Relaxed structures from a DFT study of H2 adsorbed on Ir(111) precovered with 9.7 O per nm²

They can include metastable forms and reference structures, such as a clean host or a free molecule. Learned potentials proposed many of the starting structures, and made any amorphous part.

A slab (H2Ir96O10), relaxed in rev-vdW-DF2 with the first 64 atoms held:
108
Lattice="10.9144 0 0 -5.4572 9.4522 0 0 0 27.5" pbc="T T F"
Ir 1.364 0.788 6
Ir 4.093 0.788 6
Ir 6.822 0.788 6
Ir 9.55 0.788 6
Ir 0 3.151 6
Ir 2.729 3.151 6
Ir 5.457 3.151 6
Ir 8.186 3.151 6
Ir -1.364 5.514 6
Ir 1.364 5.514 6
Ir 4.093 5.514 6
Ir 6.822 5.514 6
Ir -2.729 7.877 6
Ir 0 7.877 6
Ir 2.729 7.877 6
Ir 5.457 7.877 6
Ir 0 0 8.228
Ir 2.729 0 8.228
Ir 5.457 0 8.228
Ir 8.186 0 8.228
Ir -1.364 2.363 8.228
Ir 1.364 2.363 8.228
Ir 4.093 2.363 8.228
Ir 6.822 2.363 8.228
Ir -2.729 4.726 8.228
Ir 0 4.726 8.228
Ir 2.729 4.726 8.228
Ir 5.457 4.726 8.228
Ir -4.093 7.089 8.228
Ir -1.364 7.089 8.228
Ir 1.364 7.089 8.228
Ir 4.093 7.089 8.228
Ir 0 1.575 10.456
Ir 2.729 1.575 10.456
Ir 5.457 1.575 10.456
Ir 8.186 1.575 10.456
Ir -1.364 3.938 10.456
Ir 1.364 3.938 10.456
Ir 4.093 3.938 10.456
Ir 6.822 3.938 10.456
Ir -2.729 6.301 10.456
Ir 0 6.301 10.456
Ir 2.729 6.301 10.456
Ir 5.457 6.301 10.456
Ir -4.093 8.665 10.456
Ir -1.364 8.665 10.456
Ir 1.364 8.665 10.456
Ir 4.093 8.665 10.456
Ir 1.364 0.788 12.684
Ir 4.093 0.788 12.684
Ir 6.822 0.788 12.684
Ir 9.55 0.788 12.684
Ir 0 3.151 12.684
Ir 2.729 3.151 12.684
Ir 5.457 3.151 12.684
Ir 8.186 3.151 12.684
Ir -1.364 5.514 12.684
Ir 1.364 5.514 12.684
Ir 4.093 5.514 12.684
Ir 6.822 5.514 12.684
Ir -2.729 7.877 12.684
Ir 0 7.877 12.684
Ir 2.729 7.877 12.684
Ir 5.457 7.877 12.684
Ir -0.001 0.004 14.924
Ir 2.745 0.014 14.911
Ir 8.166 0.01 14.918
Ir 1.367 2.337 14.911
Ir -1.364 2.363 14.858
Ir 4.097 2.381 14.892
Ir 6.829 2.361 14.922
Ir -2.707 4.739 14.91
Ir 0 4.719 14.925
Ir 2.716 4.732 14.908
Ir 5.463 4.704 14.904
Ir -1.384 7.094 14.916
Ir 1.38 7.075 14.886
Ir 4.111 7.099 14.904
Ir 6.802 7.082 14.89
Ir 0.006 9.431 14.913
Ir 5.499 1.599 17.116
Ir 4.148 3.924 17.142
Ir 0.003 6.258 17.109
Ir 2.698 6.261 17.144
Ir 5.452 6.349 17.147
Ir -4.128 8.679 17.116
Ir 2.717 1.543 17.175
Ir 8.153 1.547 17.189
Ir 0.049 1.551 17.195
Ir 6.782 3.881 17.154
Ir -1.353 3.983 17.193
Ir 1.345 4.005 17.154
Ir -2.702 6.289 17.175
Ir 4.161 8.645 17.152
Ir -1.356 8.664 17.222
Ir 1.368 8.684 17.172
O 9.558 0.763 18.446
O 2.721 3.164 18.402
O 8.179 3.16 18.449
O 4.1 5.51 18.445
O 6.815 5.485 18.412
O 0.029 7.773 18.449
O -2.819 7.901 18.446
O 2.756 7.87 18.414
O 4.179 0.858 18.453
O 0.027 3.157 18.454
H -0.475 5.026 20.622
H -0.472 5.778 20.621

A slab (H2Ir96O10), relaxed in rev-vdW-DF2 with the first 64 atoms held:
108
Lattice="10.9144 0 0 -5.4572 9.4522 0 0 0 27.5" pbc="T T F"
Ir 1.364 0.788 6
Ir 4.093 0.788 6
Ir 6.822 0.788 6
Ir 9.55 0.788 6
Ir 0 3.151 6
Ir 2.729 3.151 6
Ir 5.457 3.151 6
Ir 8.186 3.151 6
Ir -1.364 5.514 6
Ir 1.364 5.514 6
Ir 4.093 5.514 6
Ir 6.822 5.514 6
Ir -2.729 7.877 6
Ir 0 7.877 6
Ir 2.729 7.877 6
Ir 5.457 7.877 6
Ir 0 0 8.228
Ir 2.729 0 8.228
Ir 5.457 0 8.228
Ir 8.186 0 8.228
Ir -1.364 2.363 8.228
Ir 1.364 2.363 8.228
Ir 4.093 2.363 8.228
Ir 6.822 2.363 8.228
Ir -2.729 4.726 8.228
Ir 0 4.726 8.228
Ir 2.729 4.726 8.228
Ir 5.457 4.726 8.228
Ir -4.093 7.089 8.228
Ir -1.364 7.089 8.228
Ir 1.364 7.089 8.228
Ir 4.093 7.089 8.228
Ir 0 1.575 10.456
Ir 2.729 1.575 10.456
Ir 5.457 1.575 10.456
Ir 8.186 1.575 10.456
Ir -1.364 3.938 10.456
Ir 1.364 3.938 10.456
Ir 4.093 3.938 10.456
Ir 6.822 3.938 10.456
Ir -2.729 6.301 10.456
Ir 0 6.301 10.456
Ir 2.729 6.301 10.456
Ir 5.457 6.301 10.456
Ir -4.093 8.665 10.456
Ir -1.364 8.665 10.456
Ir 1.364 8.665 10.456
Ir 4.093 8.665 10.456
Ir 1.364 0.788 12.684
Ir 4.093 0.788 12.684
Ir 6.822 0.788 12.684
Ir 9.55 0.788 12.684
Ir 0 3.151 12.684
Ir 2.729 3.151 12.684
Ir 5.457 3.151 12.684
Ir 8.186 3.151 12.684
Ir -1.364 5.514 12.684
Ir 1.364 5.514 12.684
Ir 4.093 5.514 12.684
Ir 6.822 5.514 12.684
Ir -2.729 7.877 12.684
Ir 0 7.877 12.684
Ir 2.729 7.877 12.684
Ir 5.457 7.877 12.684
Ir -1.363 2.363 14.847
Ir -4.091 7.09 14.847
Ir 5.476 0.012 14.914
Ir 1.369 2.356 14.924
Ir 4.093 2.365 14.859
Ir 6.82 2.356 14.947
Ir 0.004 4.722 14.919
Ir 2.747 4.738 14.914
Ir 5.455 4.724 14.943
Ir 8.174 4.719 14.883
Ir -1.36 7.082 14.923
Ir 1.364 7.091 14.858
Ir 4.091 7.082 14.948
Ir -2.725 9.448 14.92
Ir 5.445 9.445 14.884
Ir 2.726 9.45 14.943
Ir 0.018 1.588 17.107
Ir -1.338 3.938 17.104
Ir 1.269 3.878 17.148
Ir -2.71 6.314 17.106
Ir -1.459 8.604 17.148
Ir -4.067 8.663 17.105
Ir 2.658 1.514 17.173
Ir 5.471 1.53 17.201
Ir 8.175 1.561 17.189
Ir 4.077 3.962 17.198
Ir 6.844 3.95 17.209
Ir -0.071 6.24 17.17
Ir 2.741 6.256 17.201
Ir 5.446 6.287 17.189
Ir 1.348 8.687 17.198
Ir 4.115 8.676 17.21
O 4.045 0.728 18.435
O 2.665 3.12 18.418
O 8.284 3.18 18.444
O 1.315 5.454 18.436
O 6.899 5.581 18.45
O -0.063 7.844 18.418
O 5.555 7.905 18.444
O 9.627 0.855 18.45
O 5.44 3.127 18.459
O 2.711 7.853 18.459
H -1.797 5.499 20.581
H -1.142 5.869 20.588

A slab (H2Ir96O10), relaxed in rev-vdW-DF2 with the first 64 atoms held:
108
Lattice="10.9144 0 0 -5.4572 9.4522 0 0 0 27.5" pbc="T T F"
Ir 1.364 0.788 6
Ir 4.093 0.788 6
Ir 6.822 0.788 6
Ir 9.55 0.788 6
Ir 0 3.151 6
Ir 2.729 3.151 6
Ir 5.457 3.151 6
Ir 8.186 3.151 6
Ir -1.364 5.514 6
Ir 1.364 5.514 6
Ir 4.093 5.514 6
Ir 6.822 5.514 6
Ir -2.729 7.877 6
Ir 0 7.877 6
Ir 2.729 7.877 6
Ir 5.457 7.877 6
Ir 0 0 8.228
Ir 2.729 0 8.228
Ir 5.457 0 8.228
Ir 8.186 0 8.228
Ir -1.364 2.363 8.228
Ir 1.364 2.363 8.228
Ir 4.093 2.363 8.228
Ir 6.822 2.363 8.228
Ir -2.729 4.726 8.228
Ir 0 4.726 8.228
Ir 2.729 4.726 8.228
Ir 5.457 4.726 8.228
Ir -4.093 7.089 8.228
Ir -1.364 7.089 8.228
Ir 1.364 7.089 8.228
Ir 4.093 7.089 8.228
Ir 0 1.575 10.456
Ir 2.729 1.575 10.456
Ir 5.457 1.575 10.456
Ir 8.186 1.575 10.456
Ir -1.364 3.938 10.456
Ir 1.364 3.938 10.456
Ir 4.093 3.938 10.456
Ir 6.822 3.938 10.456
Ir -2.729 6.301 10.456
Ir 0 6.301 10.456
Ir 2.729 6.301 10.456
Ir 5.457 6.301 10.456
Ir -4.093 8.665 10.456
Ir -1.364 8.665 10.456
Ir 1.364 8.665 10.456
Ir 4.093 8.665 10.456
Ir 1.364 0.788 12.684
Ir 4.093 0.788 12.684
Ir 6.822 0.788 12.684
Ir 9.55 0.788 12.684
Ir 0 3.151 12.684
Ir 2.729 3.151 12.684
Ir 5.457 3.151 12.684
Ir 8.186 3.151 12.684
Ir -1.364 5.514 12.684
Ir 1.364 5.514 12.684
Ir 4.093 5.514 12.684
Ir 6.822 5.514 12.684
Ir -2.729 7.877 12.684
Ir 0 7.877 12.684
Ir 2.729 7.877 12.684
Ir 5.457 7.877 12.684
Ir 2.714 0.006 14.909
Ir 5.443 0.01 14.915
Ir 8.207 0.013 14.913
Ir 6.824 2.338 14.911
Ir -1.362 2.383 14.886
Ir 1.367 2.361 14.934
Ir 4.095 2.381 14.888
Ir 0.001 4.704 14.911
Ir 2.742 4.719 14.888
Ir 5.459 4.723 14.937
Ir 8.17 4.734 14.904
Ir -1.342 7.098 14.905
Ir 1.365 7.069 14.91
Ir 4.074 7.102 14.919
Ir 6.822 7.066 14.901
Ir -5.438 9.445 14.883
Ir 0.01 1.575 17.113
Ir -1.319 3.904 17.146
Ir -2.773 6.269 17.14
Ir 5.503 6.293 17.149
Ir 0.026 6.359 17.148
Ir -1.308 8.637 17.145
Ir -4.094 8.712 17.147
Ir 1.37 8.665 17.069
Ir 2.664 1.523 17.183
Ir 5.5 1.522 17.178
Ir 8.171 1.52 17.175
Ir 1.295 3.892 17.185
Ir 4.056 3.91 17.243
Ir 6.837 3.981 17.151
Ir 2.714 6.363 17.176
Ir 4.049 8.671 17.171
O 4.1 0.746 18.441
O 5.527 3.111 18.44
O 8.196 3.136 18.421
O -1.351 5.526 18.409
O 1.344 5.523 18.444
O 4.1 5.583 18.438
O -2.713 7.866 18.416
O 5.455 7.89 18.426
O 9.603 0.814 18.465
O 2.647 3.095 18.472
H 1.3 8.931 20.244
H 1.333 8.178 20.259

A slab (H2Ir96O10), relaxed in rev-vdW-DF2 with the first 64 atoms held:
108
Lattice="10.9144 0 0 -5.4572 9.4522 0 0 0 27.5" pbc="T T F"
Ir 1.364 0.788 6
Ir 4.093 0.788 6
Ir 6.822 0.788 6
Ir 9.55 0.788 6
Ir 0 3.151 6
Ir 2.729 3.151 6
Ir 5.457 3.151 6
Ir 8.186 3.151 6
Ir -1.364 5.514 6
Ir 1.364 5.514 6
Ir 4.093 5.514 6
Ir 6.822 5.514 6
Ir -2.729 7.877 6
Ir 0 7.877 6
Ir 2.729 7.877 6
Ir 5.457 7.877 6
Ir 0 0 8.228
Ir 2.729 0 8.228
Ir 5.457 0 8.228
Ir 8.186 0 8.228
Ir -1.364 2.363 8.228
Ir 1.364 2.363 8.228
Ir 4.093 2.363 8.228
Ir 6.822 2.363 8.228
Ir -2.729 4.726 8.228
Ir 0 4.726 8.228
Ir 2.729 4.726 8.228
Ir 5.457 4.726 8.228
Ir -4.093 7.089 8.228
Ir -1.364 7.089 8.228
Ir 1.364 7.089 8.228
Ir 4.093 7.089 8.228
Ir 0 1.575 10.456
Ir 2.729 1.575 10.456
Ir 5.457 1.575 10.456
Ir 8.186 1.575 10.456
Ir -1.364 3.938 10.456
Ir 1.364 3.938 10.456
Ir 4.093 3.938 10.456
Ir 6.822 3.938 10.456
Ir -2.729 6.301 10.456
Ir 0 6.301 10.456
Ir 2.729 6.301 10.456
Ir 5.457 6.301 10.456
Ir -4.093 8.665 10.456
Ir -1.364 8.665 10.456
Ir 1.364 8.665 10.456
Ir 4.093 8.665 10.456
Ir 1.364 0.788 12.684
Ir 4.093 0.788 12.684
Ir 6.822 0.788 12.684
Ir 9.55 0.788 12.684
Ir 0 3.151 12.684
Ir 2.729 3.151 12.684
Ir 5.457 3.151 12.684
Ir 8.186 3.151 12.684
Ir -1.364 5.514 12.684
Ir 1.364 5.514 12.684
Ir 4.093 5.514 12.684
Ir 6.822 5.514 12.684
Ir -2.729 7.877 12.684
Ir 0 7.877 12.684
Ir 2.729 7.877 12.684
Ir 5.457 7.877 12.684
Ir 0.002 0 14.846
Ir -2.727 4.726 14.847
Ir 5.457 0.002 14.859
Ir 1.368 2.359 14.919
Ir 4.112 2.375 14.914
Ir 6.819 2.361 14.943
Ir 9.538 2.356 14.884
Ir 0.004 4.719 14.923
Ir 2.728 4.728 14.859
Ir 5.455 4.719 14.948
Ir -1.36 7.085 14.92
Ir 1.383 7.101 14.914
Ir 4.091 7.087 14.943
Ir 6.809 7.082 14.884
Ir -2.724 9.445 14.923
Ir 2.727 9.445 14.947
Ir 2.634 1.514 17.145
Ir 0.026 1.574 17.103
Ir -1.346 3.951 17.107
Ir -0.095 6.24 17.148
Ir -2.703 6.3 17.105
Ir -4.075 8.678 17.106
Ir 5.441 1.598 17.198
Ir 8.208 1.587 17.209
Ir 1.293 3.877 17.173
Ir 4.106 3.893 17.201
Ir 6.81 3.924 17.189
Ir 2.713 6.324 17.198
Ir 5.479 6.313 17.209
Ir -1.436 8.603 17.173
Ir 1.377 8.62 17.201
Ir 4.082 8.65 17.188
O 4.028 0.757 18.418
O 9.648 0.816 18.443
O 2.68 3.089 18.435
O 1.301 5.483 18.418
O 6.919 5.542 18.444
O -0.048 7.817 18.435
O 6.803 0.763 18.459
O 8.263 3.218 18.451
O 4.075 5.489 18.459
O 5.535 7.945 18.45
H 1.037 0.728 20.585
H 1.663 1.145 20.57

A slab (H2Ir96O10), relaxed in rev-vdW-DF2 with the first 64 atoms held:
108
Lattice="10.9144 0 0 -5.4572 9.4522 0 0 0 27.5" pbc="T T F"
Ir 1.364 0.788 6
Ir 4.093 0.788 6
Ir 6.822 0.788 6
Ir 9.55 0.788 6
Ir 0 3.151 6
Ir 2.729 3.151 6
Ir 5.457 3.151 6
Ir 8.186 3.151 6
Ir -1.364 5.514 6
Ir 1.364 5.514 6
Ir 4.093 5.514 6
Ir 6.822 5.514 6
Ir -2.729 7.877 6
Ir 0 7.877 6
Ir 2.729 7.877 6
Ir 5.457 7.877 6
Ir 0 0 8.228
Ir 2.729 0 8.228
Ir 5.457 0 8.228
Ir 8.186 0 8.228
Ir -1.364 2.363 8.228
Ir 1.364 2.363 8.228
Ir 4.093 2.363 8.228
Ir 6.822 2.363 8.228
Ir -2.729 4.726 8.228
Ir 0 4.726 8.228
Ir 2.729 4.726 8.228
Ir 5.457 4.726 8.228
Ir -4.093 7.089 8.228
Ir -1.364 7.089 8.228
Ir 1.364 7.089 8.228
Ir 4.093 7.089 8.228
Ir 0 1.575 10.456
Ir 2.729 1.575 10.456
Ir 5.457 1.575 10.456
Ir 8.186 1.575 10.456
Ir -1.364 3.938 10.456
Ir 1.364 3.938 10.456
Ir 4.093 3.938 10.456
Ir 6.822 3.938 10.456
Ir -2.729 6.301 10.456
Ir 0 6.301 10.456
Ir 2.729 6.301 10.456
Ir 5.457 6.301 10.456
Ir -4.093 8.665 10.456
Ir -1.364 8.665 10.456
Ir 1.364 8.665 10.456
Ir 4.093 8.665 10.456
Ir 1.364 0.788 12.684
Ir 4.093 0.788 12.684
Ir 6.822 0.788 12.684
Ir 9.55 0.788 12.684
Ir 0 3.151 12.684
Ir 2.729 3.151 12.684
Ir 5.457 3.151 12.684
Ir 8.186 3.151 12.684
Ir -1.364 5.514 12.684
Ir 1.364 5.514 12.684
Ir 4.093 5.514 12.684
Ir 6.822 5.514 12.684
Ir -2.729 7.877 12.684
Ir 0 7.877 12.684
Ir 2.729 7.877 12.684
Ir 5.457 7.877 12.684
Ir 0.002 0.001 14.846
Ir -2.727 4.727 14.847
Ir 5.457 0.002 14.859
Ir 1.368 2.359 14.919
Ir 4.112 2.375 14.914
Ir 6.819 2.361 14.943
Ir 9.538 2.356 14.883
Ir 0.004 4.719 14.923
Ir 2.728 4.728 14.859
Ir 5.455 4.719 14.948
Ir -1.36 7.085 14.92
Ir 1.383 7.101 14.914
Ir 4.091 7.087 14.943
Ir 6.809 7.082 14.884
Ir -2.724 9.445 14.923
Ir 2.727 9.445 14.947
Ir 2.634 1.515 17.145
Ir 0.026 1.574 17.103
Ir -1.346 3.951 17.107
Ir -0.095 6.24 17.148
Ir -2.703 6.3 17.105
Ir -4.075 8.678 17.106
Ir 5.441 1.599 17.198
Ir 8.208 1.587 17.21
Ir 1.293 3.877 17.173
Ir 4.106 3.893 17.201
Ir 6.81 3.924 17.189
Ir 2.712 6.324 17.198
Ir 5.48 6.314 17.209
Ir -1.436 8.603 17.173
Ir 1.378 8.62 17.201
Ir 4.082 8.65 17.188
O 4.028 0.757 18.418
O 9.649 0.816 18.443
O 2.68 3.09 18.435
O 1.301 5.483 18.418
O 6.919 5.542 18.443
O -0.048 7.817 18.435
O 6.804 0.764 18.459
O 8.263 3.218 18.451
O 4.075 5.49 18.459
O 5.535 7.945 18.45
H 1.113 0.626 20.583
H 1.744 1.035 20.567

A slab (H2Ir96O10), relaxed in rev-vdW-DF2 with the first 64 atoms held:
108
Lattice="10.9144 0 0 -5.4572 9.4522 0 0 0 27.5" pbc="T T F"
Ir 1.364 0.788 6
Ir 4.093 0.788 6
Ir 6.822 0.788 6
Ir 9.55 0.788 6
Ir 0 3.151 6
Ir 2.729 3.151 6
Ir 5.457 3.151 6
Ir 8.186 3.151 6
Ir -1.364 5.514 6
Ir 1.364 5.514 6
Ir 4.093 5.514 6
Ir 6.822 5.514 6
Ir -2.729 7.877 6
Ir 0 7.877 6
Ir 2.729 7.877 6
Ir 5.457 7.877 6
Ir 0 0 8.228
Ir 2.729 0 8.228
Ir 5.457 0 8.228
Ir 8.186 0 8.228
Ir -1.364 2.363 8.228
Ir 1.364 2.363 8.228
Ir 4.093 2.363 8.228
Ir 6.822 2.363 8.228
Ir -2.729 4.726 8.228
Ir 0 4.726 8.228
Ir 2.729 4.726 8.228
Ir 5.457 4.726 8.228
Ir -4.093 7.089 8.228
Ir -1.364 7.089 8.228
Ir 1.364 7.089 8.228
Ir 4.093 7.089 8.228
Ir 0 1.575 10.456
Ir 2.729 1.575 10.456
Ir 5.457 1.575 10.456
Ir 8.186 1.575 10.456
Ir -1.364 3.938 10.456
Ir 1.364 3.938 10.456
Ir 4.093 3.938 10.456
Ir 6.822 3.938 10.456
Ir -2.729 6.301 10.456
Ir 0 6.301 10.456
Ir 2.729 6.301 10.456
Ir 5.457 6.301 10.456
Ir -4.093 8.664 10.456
Ir -1.364 8.664 10.456
Ir 1.364 8.664 10.456
Ir 4.093 8.664 10.456
Ir 1.364 0.788 12.684
Ir 4.093 0.788 12.684
Ir 6.822 0.788 12.684
Ir 9.55 0.788 12.684
Ir 0 3.151 12.684
Ir 2.729 3.151 12.684
Ir 5.457 3.151 12.684
Ir 8.186 3.151 12.684
Ir -1.364 5.514 12.684
Ir 1.364 5.514 12.684
Ir 4.093 5.514 12.684
Ir 6.822 5.514 12.684
Ir -2.729 7.877 12.684
Ir 0 7.877 12.684
Ir 2.729 7.877 12.684
Ir 5.457 7.877 12.684
Ir 0.002 0.001 14.847
Ir -2.727 4.727 14.847
Ir 5.457 0.002 14.859
Ir 1.369 2.359 14.92
Ir 4.112 2.375 14.915
Ir 6.819 2.361 14.943
Ir 9.538 2.356 14.884
Ir 0.005 4.719 14.923
Ir 2.729 4.729 14.859
Ir 5.456 4.719 14.948
Ir -1.36 7.086 14.92
Ir 1.383 7.101 14.914
Ir 4.091 7.087 14.943
Ir 6.809 7.082 14.884
Ir -2.724 9.445 14.924
Ir 2.727 9.446 14.948
Ir 2.634 1.515 17.148
Ir 0.026 1.575 17.105
Ir -1.346 3.952 17.106
Ir -0.094 6.241 17.145
Ir -2.702 6.3 17.104
Ir -4.074 8.677 17.108
Ir 5.441 1.599 17.198
Ir 8.208 1.587 17.21
Ir 1.293 3.877 17.173
Ir 4.106 3.894 17.201
Ir 6.811 3.924 17.189
Ir 2.712 6.324 17.198
Ir 5.48 6.313 17.21
Ir -1.435 8.603 17.173
Ir 1.378 8.62 17.201
Ir 4.082 8.65 17.189
O 4.03 0.757 18.418
O 9.648 0.816 18.444
O 2.68 3.091 18.435
O 1.3 5.483 18.418
O 6.921 5.543 18.444
O -0.048 7.816 18.435
O 6.804 0.764 18.459
O 8.263 3.218 18.45
O 4.075 5.49 18.459
O 5.534 7.944 18.45
H -1.468 5.143 20.597
H -0.809 5.506 20.584
